Relaxed crystal structures

NbMn2 (Fd-3m), relaxed in r2SCAN+rVV10:
{"group": "Fd-3m", "origin": 2, "cell": {"a": 6.954}, "sites": [["Nb", "8a", 0.125, 0.125, 0.125], ["Mn", "16d", 0.5, 0.5, 0.5]]}

NbFe2 (Fd-3m), relaxed in r2SCAN+rVV10:
{"group": "Fd-3m", "origin": 2, "cell": {"a": 6.871}, "sites": [["Nb", "8a", 0.125, 0.125, 0.125], ["Fe", "16d", 0.5, 0.5, 0.5]]}

NbFe2 (I4/mmm), relaxed in r2SCAN+rVV10:
{"group": "I4/mmm", "cell": {"a": 3.067, "c": 8.705}, "sites": [["Nb", "2a", 0, 0, 0], ["Fe", "4e", 0, 0, 0.326]]}

NbMn2 (I4/mmm), relaxed in r2SCAN+rVV10:
{"group": "I4/mmm", "cell": {"a": 2.902, "c": 10.917}, "sites": [["Nb", "2a", 0, 0, 0], ["Mn", "4e", 0, 0, 0.3207]]}

NbMn2 (I4/mmm), no spin, relaxed in r2SCAN+rVV10:
{"group": "I4/mmm", "cell": {"a": 2.734, "c": 10.427}, "sites": [["Nb", "2a", 0, 0, 0], ["Mn", "4e", 0, 0, 0.3055]]}

NbCo2 (I4/mmm), relaxed in r2SCAN+rVV10:
{"group": "I4/mmm", "cell": {"a": 3.067, "c": 8.507}, "sites": [["Nb", "2a", 0, 0, 0], ["Co", "4e", 0, 0, 0.3285]]}

NbCo2 (Immm), relaxed in vdW-DF-cx:
{"group": "Immm", "cell": {"a": 2.696, "b": 3.511, "c": 7.999}, "sites": [["Nb", "2a", 0, 0, 0], ["Co", "4i", 0, 0, 0.3213]]}

NbCo2 (C2/m), relaxed in r2SCAN+rVV10:
{"group": "C2/m", "cell": {"a": 7.261, "b": 4.247, "c": 5.134, "beta": 92.98}, "sites": [["Nb", "4i", 0.3424, 0, 0.2011], ["Co", "2a", 0, 0, 0], ["Co", "2c", 0, 0, 0.5], ["Co", "4i", 0.3155, 0, 0.6955]]}

NbCo2 (P4/mmm), relaxed in r2SCAN+rVV10:
{"group": "P4/mmm", "cell": {"a": 3.056, "c": 8.463}, "sites": [["Nb", "2h", 0.5, 0.5, 0.184], ["Co", "1a", 0, 0, 0], ["Co", "2g", 0, 0, 0.3571], ["Co", "1d", 0.5, 0.5, 0.5]]}
